Relaxed point defects in FeSi (Pm-3m)

Each is one defect in a periodic cell, named by the atoms that it adds and removes. Nearby atoms may have rearranged, and its site needn't be the most stable one. Unless it was free, the lattice is the bulk crystal's, which may come from another functional.

One interstitial H atom (Fe16HSi16, net moment 1.1 μB), relaxed in r2SCAN with the lattice free:
33
Lattice="-5.458 0 -5.458 5.458 0 -5.458 0 -5.5193 -5.458" pbc="T T T"
H 0.002 -4.139 -13.679
Si -1.394 -4.139 -12.283
Si 1.398 -4.139 -12.283
Fe 0.002 -5.515 -10.969
Fe 0.002 -2.763 -10.969
Si -4.06 -4.139 -9.618
Si -1.359 -4.139 -9.583
Si 1.364 -4.139 -9.583
Si 4.064 -4.139 -9.618
Si -1.364 -1.406 -9.587
Si 1.368 -1.406 -9.587
Fe -2.746 -5.515 -8.221
Fe 0.002 -5.473 -8.221
Fe 2.75 -5.515 -8.221
Fe -2.746 -2.763 -8.221
Fe 0.002 -2.805 -8.221
Fe 2.75 -2.763 -8.221
Fe 0.002 -0.141 -8.222
Si -1.359 -4.139 -6.86
Si 1.364 -4.139 -6.86
Si -4.09 -1.352 -6.856
Si -1.364 -1.407 -6.856
Si 1.368 -1.407 -6.856
Si 4.094 -1.352 -6.856
Fe 0.002 -5.515 -5.474
Fe -2.727 -2.753 -5.493
Fe 0.002 -2.763 -5.474
Fe 2.731 -2.753 -5.493
Fe -2.727 -0.006 -5.493
Fe 2.731 -0.006 -5.493
Si -1.364 -1.352 -4.129
Si 1.368 -1.352 -4.129
Fe 0.002 -2.617 -2.764
